Relaxed structures: amorphous Hf53Pb19Ge17Zr11 oxide

A learned potential made each cell by melting and quenching, and DFT then relaxed it at 0 K.

A cell of the glass, with its volume free (Ge6Hf19O65Pb7Zr4), relaxed in r2SCAN+rVV10:
101
Lattice="11.3634 0 0 0 11.3634 0 0 0 11.3634" pbc="T T T"
Hf 3.032 7.832 0.066
Pb 5.645 10.429 0.452
Hf 4.325 2.287 0.591
O 11.191 5.732 0.551
Hf 1.736 4.359 0.742
O 3.792 4.345 0.796
O 2.288 2.273 0.879
O 6.274 2.631 0.979
O 2.03 10.756 1.04
O 11.341 3.071 1.137
O 1.03 8.344 1.149
O 4.397 0.466 1.635
Hf 0.84 1.075 1.726
O 8.571 3.534 1.771
O 3.493 8.283 1.99
Hf 11.34 6.941 2.19
O 1.716 5.531 2.445
Ge 7.03 3.109 2.485
O 0.122 10.468 2.559
O 4.239 2.565 2.843
Zr 2.038 9.571 2.791
Hf 10.234 3.36 2.912
Pb 4.186 6.339 2.897
O 9.738 7.851 2.933
O 10.644 1.377 3.071
Ge 3.858 0.846 3.327
O 6.126 4.372 3.316
O 2.003 0.898 3.481
O 10.663 5.306 3.485
O 6.926 1.707 3.557
O 3.889 10.437 3.73
O 0.76 3.286 3.926
O 1.09 7.452 3.906
Hf 11.021 11.114 4.397
O 8.944 3.307 4.482
Hf 1.126 5.248 4.503
Ge 8.955 7.469 4.462
Zr 4.853 3.537 4.64
O 8.127 5.961 4.605
O 1.366 9.892 4.733
O 2.903 4.228 4.792
O 7.873 8.794 4.914
O 9.12 0.205 4.985
O 3.996 7.501 4.983
O 3.902 1.606 5.084
Hf 1.95 2.313 5.211
Hf 7.818 1.704 5.355
Pb 4.953 9.5 5.463
O 10.274 6.959 5.678
Hf 9.363 4.857 5.773
Hf 0.714 8.261 5.76
O 10.479 9.579 5.779
O 0.299 1.127 5.908
O 6.3 2.945 5.922
O 11.338 4.392 6.196
O 4.961 5.136 6.288
O 1.632 6.239 6.291
Hf 8.503 10.039 6.343
O 7.055 0.164 6.671
O 9.112 2.519 6.794
Hf 3.623 6.646 6.788
O 2.222 2.949 7.087
O 2.214 8.614 7.07
Ge 10.477 1.545 7.199
O 8.143 5.033 7.305
Hf 6.369 4.285 7.494
O 9.763 0 7.835
O 8.323 8.819 7.844
Hf 1.169 4.545 7.937
O 4.299 11.026 7.936
O 4.547 7.956 7.994
O 0.003 2.394 8.425
O 2.976 5.394 8.391
O 6.456 2.474 8.46
Pb 10.286 8.134 8.537
Hf 5.989 0.564 8.577
Hf 3.103 9.51 8.666
O 11.232 5.77 8.861
Pb 2.716 1.66 8.993
O 5.829 5.364 9.111
O 1.675 10.866 9.272
Pb 6.371 7.65 9.506
O 7.389 10.828 9.511
Ge 9.091 11.213 9.54
O 4.286 3.148 10.041
O 1.747 8.497 9.977
O 9.114 1.504 10.128
O 1.257 3.727 10.063
Hf 4.042 5.124 10.172
O 9.228 7.057 10.203
O 10.124 9.97 10.219
O 9.665 4.11 10.374
Ge 10.318 5.729 10.373
O 5.146 0.779 10.459
Zr 10.92 2.529 10.466
Pb 7.436 3.394 10.505
O 4.143 9.312 10.455
Zr 0.767 10.088 10.907
O 2.319 6 10.993
O 4.775 6.806 11.104
O 0.081 0.706 11.236

A cell of the glass, with its volume free (Ge6Hf19O65Pb7Zr4), relaxed in r2SCAN+rVV10:
101
Lattice="11.2161 0 0 0 11.2161 0 0 0 11.2161" pbc="T T T"
O 11.184 6.737 0.017
O 8.776 2.627 0.231
O 6.825 8.689 0.226
O 9.464 8.439 0.293
Ge 5.362 9.653 0.253
O 6.149 0.024 0.418
O 6.158 2.673 0.362
O 4.273 7.91 0.428
O 0.673 3.29 0.531
Hf 0.401 8.725 0.53
O 1.831 10.373 0.654
Hf 1.054 1.323 0.772
Hf 1.259 5.254 0.777
Hf 9.348 6.445 1.145
O 1.877 7.504 1.361
O 2.933 1.516 1.59
O 10.625 1.185 1.729
O 8.241 4.698 1.689
Hf 9.95 3.131 1.78
O 10.704 5.109 1.865
O 4.6 9.731 1.917
O 5.83 4.705 2.034
O 2.775 4.82 1.971
Ge 3.364 8.295 1.96
Pb 8.642 9.678 2.061
O 10.965 9.395 2.249
O 8.6 7.408 2.8
Zr 3.574 0.132 2.857
O 4.158 7.056 3.043
Ge 7.247 4.123 3.093
Hf 4.234 4.836 3.215
O 2.533 9.455 3.15
O 8.494 2.822 3.323
O 0.269 2.984 3.489
O 5.211 0.826 3.757
Hf 0.648 9.03 3.986
O 0.89 7.086 4.128
O 5.837 3.509 4.223
O 7.555 5.421 4.29
O 3.227 3.386 4.369
O 2.801 0.74 4.607
Ge 1.449 3.406 4.641
O 9.846 8.835 4.584
Ge 4.496 7.456 4.754
Hf 8.504 7.262 4.906
Pb 6.946 10.687 4.863
O 4.577 5.712 5.15
O 6.046 8.125 5.091
O 0.498 10.678 5.108
Pb 9.689 2.398 5.348
Zr 4.564 1.892 5.373
O 3.074 8.132 5.431
O 8.921 0.291 5.549
O 1.307 4.922 5.542
Ge 0.573 6.627 5.787
Hf 6.362 4.754 5.875
O 10.014 6.318 5.865
O 1.311 2.487 6.175
O 8.082 8.859 6.288
Hf 9.966 9.982 6.332
Zr 1.682 0.497 6.394
O 7.904 3.546 6.436
O 6.144 0.882 6.537
O 0.457 8.46 6.491
O 7.179 6.383 6.648
O 5.228 3.394 6.87
O 3.641 1.092 6.979
O 4.723 9.472 7.115
O 1.72 6.53 7.294
O 11.046 0.325 7.398
Pb 2.625 4.421 7.446
Hf 6.419 8.252 7.388
Hf 2.961 8.366 7.419
Hf 7.036 2.355 7.81
O 2.316 10.263 7.794
O 4.504 7.126 8.144
Hf 4.824 11.175 8.31
Pb 8.695 5.476 8.429
O 9.472 9.694 8.357
O 6.663 9.904 8.703
O 8.592 1.454 8.766
O 7.635 7.483 8.839
Pb 0.029 7.598 8.775
Hf 10.197 0.198 9.229
O 5.926 1.406 9.231
O 7.167 3.877 9.189
O 2.277 8.218 9.444
O 3.339 0.857 9.569
Hf 8.094 9.083 9.919
O 0.206 9.661 9.942
Hf 2.234 10.43 9.876
O 4.327 9.861 9.995
O 0.702 0.889 10.075
Zr 3.865 6.694 10.084
O 2.34 5.421 10.253
O 5.235 5.366 10.559
Hf 7.421 1.286 10.717
O 8.417 5.828 10.731
O 8.8 10.93 10.714
Pb 4.038 2.682 10.815
Hf 6.903 4.501 11.181

A cell of the glass, with its volume free (Ge6Hf19O65Pb7Zr4), relaxed in r2SCAN+rVV10:
101
Lattice="11.155 0 0 0 11.155 0 0 0 11.155" pbc="T T T"
Ge 3.069 9.348 0.024
Hf 1.693 0.9 0.204
O 9.052 3.927 0.238
Hf 4.965 3.578 0.274
O 9.183 6.717 0.536
O 4.425 8.406 0.636
O 3.721 1.68 0.745
O 0.381 4.642 1.131
O 0.058 1.643 1.212
O 2.358 10.387 1.232
Hf 9.465 0.05 1.274
Ge 5.067 0.694 1.353
Ge 2.074 4.763 1.427
O 6.046 2.211 1.648
O 2.719 6.359 1.581
O 6.845 6.688 1.588
Hf 4.786 6.596 1.707
Hf 10.107 3.375 1.856
O 4.915 4.513 2.04
O 8.728 1.718 2.117
O 7.797 10.255 2.073
O 2.594 3.578 2.62
O 10.564 10.316 2.69
Pb 8.795 7.359 2.774
O 5.018 10.912 2.789
O 8.309 3.954 2.884
Ge 7.242 2.499 2.97
Pb 1.515 1.53 3.408
O 0.015 3.187 3.652
O 4.576 6.255 3.728
O 9.927 5.551 3.812
Hf 6.679 10.304 3.786
Hf 4.175 4.18 3.929
O 7.123 1.136 4.12
O 6.281 3.517 4.261
O 5.774 8.635 4.396
Ge 10.31 10.185 4.412
O 7.367 6.406 4.533
O 3.431 2.216 4.636
O 2.314 4.897 4.811
O 8.591 9.918 4.816
Zr 8.184 4.673 4.869
Hf 0.278 4.789 4.871
O 10.902 0.58 5.042
O 0.122 8.91 5.122
Pb 2.842 9.208 5.32
Hf 5.605 6.907 5.39
O 8.738 2.698 5.685
O 4.648 4.825 5.894
O 6.367 10.76 5.969
Zr 7.184 1.499 6.212
Ge 3.484 1.794 6.313
O 0.859 6.272 6.334
O 3.712 7.273 6.298
O 0.289 3.447 6.392
O 9.547 5.26 6.37
Hf 10.36 1.726 6.631
O 5.216 2.071 6.639
Hf 2.791 5.524 6.707
O 9.123 8.073 6.714
Hf 7.718 9.513 6.817
O 6.918 5.144 6.877
O 2.916 0.299 7
O 6.559 7.853 7.049
Hf 11.13 7.983 7.004
O 8.722 0.425 7.175
O 3.021 3.267 7.182
O 1.798 8.953 7.225
Hf 5.476 3.886 7.631
Zr 8.184 6.5 7.802
O 0.085 0.405 7.875
Hf 10.646 4.698 7.985
O 7.118 2.608 8.1
O 4.128 5.248 8.404
O 10.07 2.783 8.456
O 1.45 4.991 8.488
O 10.345 6.69 8.498
O 10.898 9.188 8.647
Hf 1.591 10.393 8.612
O 7.922 9.788 8.78
Pb 5.175 0.496 9.041
O 8.77 4.88 9.038
Zr 2.622 3.539 9.226
Hf 9.698 10.782 9.191
Pb 4.782 7.227 9.303
O 4.6 2.814 9.377
O 7.18 6.851 9.547
O 1.762 1.87 9.62
Hf 8.441 2.911 9.705
O 2.179 8.527 9.923
O 3.23 10.793 9.95
O 0.466 10.87 10.365
O 8.966 1.073 10.455
O 6.742 3.751 10.553
Pb 10.991 7.705 10.682
O 5.193 5.689 11.018
O 9.417 9.706 11.016
O 2.932 4.141 11.124
Hf 7.645 5.63 11.108
Pb 7.18 9.079 11.11
O 5.862 11.153 11.118

A cell of the glass, with its volume free (Ge6Hf19O64Pb6Zr4), relaxed in r2SCAN+rVV10:
99
Lattice="11.0856 0 0 0 11.0856 0 0 0 11.0856" pbc="T T T"
O 6.934 5.143 0.167
Hf 5.832 3.355 0.257
O 9.847 7.522 0.394
O 7.698 2.335 0.737
Hf 6.014 9.273 0.705
O 1.862 0.847 0.844
O 3.945 2.712 0.751
Zr 8.14 6.716 1.373
O 8.107 9.246 1.428
Hf 0.711 2.405 1.489
O 4.381 5.066 1.45
O 5.927 7.273 1.47
O 3.967 9.062 1.45
Pb 0.577 9.98 1.524
Hf 7.925 0.445 1.562
O 9.07 4.956 1.566
O 2.03 3.82 1.868
O 6.196 10.733 2.161
O 5.935 3.17 2.332
O 9.793 0.044 2.364
O 10.071 2.832 2.487
Hf 7.95 3.541 2.608
Ge 5.182 6.066 2.721
Hf 3.937 3.318 2.842
O 6.934 5.651 3.057
O 3.79 1.213 3.214
O 0.912 1.373 3.341
O 8.013 1.546 3.289
O 8.905 7.141 3.488
Pb 4.455 9.955 3.501
Pb 0.013 6.029 3.576
O 4.335 7.368 3.674
Pb 8.536 9.377 3.855
Zr 9.979 1.392 3.993
O 4.539 4.889 3.99
O 1.973 10.247 4.032
Ge 2.399 1.034 4.282
O 2.674 2.94 4.58
O 8.069 3.955 4.568
Hf 7.964 5.987 4.937
O 0.688 7.896 4.969
O 10.414 10.591 5.1
O 11.036 2.995 5.205
Ge 0.799 9.639 5.214
O 1.451 5.416 5.423
O 9.871 5.438 5.41
Ge 4.493 6.979 5.407
O 6.243 7.219 5.601
Ge 1.51 3.695 5.654
O 8.952 1.649 5.82
O 2.738 0.648 5.964
O 3.541 8.447 6.041
O 7.739 9.981 6.009
Hf 9.345 3.601 6.26
O 3.687 6.006 6.611
Hf 1.885 7.087 6.552
O 8.54 7.362 6.657
O 1.297 9.51 6.92
O 7.824 4.804 6.992
Hf 8.777 0.195 7.189
Hf 6.892 8.628 7.175
Hf 3.399 10.313 7.236
O 1.824 3.171 7.283
O 5.366 9.896 7.522
Pb 4.227 3.231 7.883
O 10.15 3.227 8.042
Ge 8.28 6.193 7.968
O 10.581 0.429 8.117
O 7.381 1.206 8.082
O 1.162 6.769 8.266
O 4.101 0.821 8.376
O 6.657 6.799 8.424
O 7.875 9.702 8.571
Hf 0.68 2.249 8.791
O 2.721 9.413 8.866
O 10.217 8.556 8.955
Hf 0.607 9.958 9.038
Hf 6.034 0.151 9.095
O 9.468 5.897 9.18
O 1.704 0.597 9.344
O 2.521 3.065 9.696
O 4.786 4.56 9.877
O 5.534 1.937 9.984
Hf 0.069 6.884 9.982
O 5.203 8.468 10.004
Pb 9.076 3.701 10.275
Zr 5.661 6.463 10.267
Hf 8.871 9.162 10.411
Hf 3.362 1.214 10.495
O 3.525 6.666 10.611
O 1.231 8.526 10.637
O 11.06 2.601 10.679
O 7.409 7.719 10.708
Hf 3.288 8.664 10.678
O 10.408 10.462 10.732
O 4.534 10.685 10.723
O 7.253 10.713 10.747
O 1.013 5.369 10.837
Zr 2.863 4.69 11.039

A cell of the glass, with its volume free (Ge6Hf19O65Pb7Zr4), relaxed in r2SCAN+rVV10:
101
Lattice="11.1446 0 0 0 11.1446 0 0 0 11.1446" pbc="T T T"
O 2.692 2.213 0.077
Ge 8.532 10.293 0.225
Hf 7.986 2.621 0.417
O 6.24 7.486 0.364
O 5.916 2.306 0.612
O 2.124 7.579 0.571
Hf 0.538 9.02 0.622
Zr 10.947 5.429 0.668
Hf 5.167 9.391 0.694
O 3.767 11.066 0.707
O 3.754 4.785 0.786
O 7.158 4.63 1.107
O 9.952 9.96 1.078
O 7.308 9.789 1.397
O 1.383 10.562 1.624
Hf 2.461 1.153 1.782
O 1.375 5.332 1.906
Zr 5.042 3.624 2.01
O 8.986 2.483 2.175
Hf 3.147 6.435 2.17
O 4.145 8.386 2.217
O 9.71 5.583 2.261
O 5.39 10.811 2.564
O 0.367 8.384 2.689
O 4.856 5.563 2.775
O 3.599 2.497 2.872
O 0.797 1.72 2.969
Pb 9.037 7.841 3.004
Ge 7.05 10.529 3.027
Hf 8.31 4.379 3.08
O 6.468 3.432 3.498
Hf 1.096 10.01 3.515
O 2.903 0.115 3.632
O 8.088 0.54 3.739
Hf 10.063 1.715 3.851
O 6.778 9.004 3.894
Zr 4.404 9.553 3.958
O 7.786 6.036 4.101
O 2.64 6.524 4.099
Pb 0.901 5.019 4.317
O 10.635 10.826 4.316
O 9.384 3.523 4.504
O 2.49 9.026 4.488
Hf 2.6 1.75 4.913
Pb 5.574 5.906 4.867
O 2.808 3.841 5.212
Pb 6.653 2.041 5.346
O 8.954 8.741 5.33
O 4.786 8.087 5.351
O 5.544 10.643 5.42
O 0.617 2.255 5.491
O 4.365 1.72 5.836
O 9.452 1.21 5.923
Hf 2.564 7.709 5.965
Hf 6.963 9.101 6.008
Pb 8.924 6.023 6.192
Hf 10.031 10.221 6.153
O 1.056 6.33 6.34
O 2.369 0.353 6.398
O 0.569 9.157 6.559
Ge 3.5 4.355 6.726
Ge 10.796 1.844 6.91
O 5.204 4.006 6.856
O 3.568 6.136 6.911
O 7.137 7.319 6.852
Hf 4.326 0.045 7.067
O 3.261 9.243 7.205
O 8.241 10.344 7.201
O 7.865 4.46 7.594
O 11.108 0.277 7.704
O 5.856 9.732 7.803
O 2.355 3.986 8.026
O 10.541 3.056 8.078
Hf 1.607 10.16 8.084
O 5.858 1.266 8.244
Hf 1.292 5.767 8.247
Pb 5.32 7.295 8.346
O 10.446 5.785 8.364
Zr 6.168 3.555 8.574
O 1.634 7.772 8.688
Hf 7.107 10.886 8.819
O 3.274 0.225 8.874
Hf 9.297 4.262 9.062
Pb 9.7 7.867 9.125
O 4.393 3.011 9.474
O 7.792 2.895 9.568
O 3.174 6.002 9.556
O 5.932 5.198 9.753
O 8.119 9.417 9.922
O 0.924 9.8 9.977
O 8.438 6.084 10.076
Ge 2.759 7.63 10.084
O 0.969 4.765 10.177
O 4.102 8.701 10.22
Hf 4.383 1.091 10.312
Hf 2.884 4.049 10.317
O 5.834 10.769 10.423
O 8.335 0.761 10.757
Ge 6.932 5.971 11.011
O 9.656 3.87 11.065
O 10.638 7.327 11.142

A cell of the glass, with its volume free (Ge6Hf19O65Pb7Zr4), relaxed in r2SCAN+rVV10:
101
Lattice="11.0423 0 0 0 11.0423 0 0 0 11.0423" pbc="T T T"
Hf 0.661 4.257 0.025
O 1.779 8.434 0.171
Hf 5.913 6.654 0.347
O 4.788 10.313 0.546
Hf 9.452 7.105 0.888
Pb 9.509 1.827 1.062
O 3.987 7.247 1.085
O 3.322 1.563 1.28
Hf 1.943 6.794 1.369
O 0.125 10.732 1.457
Ge 1.715 0.714 1.569
O 5.852 1.918 1.603
O 10.542 3.848 1.66
O 6.519 8.061 1.654
O 1.843 4.749 1.767
O 0.074 7.208 2.047
O 5.808 5.513 2.085
Hf 4.604 0.108 2.33
O 8.798 6.256 2.609
Pb 4.038 3.523 2.672
O 2.589 10.577 2.723
O 0.981 1.746 2.82
O 7.798 3.327 2.813
O 6.563 10.863 2.848
Hf 4.783 7.084 3.113
O 9.039 8.87 3.104
O 8.898 0.775 3.221
Zr 0.64 3.724 3.331
O 2.657 7.184 3.35
Zr 10.337 10.421 3.315
Hf 7.043 9.023 3.482
O 4.622 9.126 3.514
Hf 7.392 5.133 3.562
Hf 7.011 1.722 3.661
O 4.842 1.523 3.881
O 6.569 7.121 4.098
Hf 10.083 7.101 4.051
O 0.498 8.879 4.113
Hf 2.5 9.158 4.26
O 0.441 5.709 4.419
O 2.367 3.95 4.464
O 4.363 5.735 4.596
O 10.428 2.976 4.715
O 6.161 3.902 4.819
O 8.713 5.592 5.053
O 10.444 0.04 5.289
Hf 2.382 5.917 5.271
O 7.135 9.668 5.374
Ge 9.731 1.628 5.523
O 7.967 1.701 5.489
O 2.65 10.484 5.795
Pb 3.529 1.607 5.913
O 9.492 7.838 5.859
O 2.704 7.914 5.861
Ge 5.214 4.78 6.054
O 5.496 0.758 6.598
O 6.125 6.163 6.648
Ge 6.208 10.215 6.747
Pb 10.647 4.62 6.791
O 3.652 5.209 6.894
Hf 8.199 6.506 6.891
O 1.352 5.996 7.049
O 4.926 9.037 7.094
Pb 9.749 9.657 7.185
O 10.061 1.897 7.251
O 5.435 3.511 7.447
Zr 2.674 9.276 7.497
Pb 7.331 1.99 7.738
O 7.93 4.608 7.823
O 7.414 10.539 8.003
Hf 5.358 7.344 8.14
O 7.295 7.832 8.118
O 1.926 1.443 8.327
O 9.651 6.29 8.287
O 0.918 9.332 8.503
Hf 2.451 5.459 8.656
O 3.271 7.597 8.689
Hf 0.094 2.025 8.948
O 0.913 4.092 8.883
O 3.569 10.383 9.028
Ge 5.156 3.873 9.179
O 3.42 3.674 9.468
O 5.132 5.677 9.475
Hf 8.757 4.988 9.579
O 5.109 1.853 9.741
O 10.448 0.359 9.753
Zr 3.062 1.378 9.923
O 9.802 3.304 9.988
O 5.451 8.182 10.052
Pb 7.4 9.784 10.212
O 6.626 3.742 10.336
Hf 0.334 9.775 10.428
O 7.697 1.057 10.616
O 1.936 5.843 10.566
Hf 3.64 9.078 10.584
O 1.225 2.255 10.839
O 10.319 5.774 10.807
O 7.809 6.315 10.837
O 9.701 8.801 10.91
Ge 6.363 2.05 11
O 2.098 10.874 10.981
